Relaxed crystal structures

BeZnSi2P4 (I-42m), relaxed in r2SCAN:
{"group": "I-42m", "cell": {"a": 5.189, "c": 10.512}, "sites": [["Be", "2a", 0, 0, 0], ["Zn", "2b", 0, 0, 0.5], ["Si", "4d", 0, 0.5, 0.25], ["P", "8i", 0.236, 0.236, 0.1226]]}
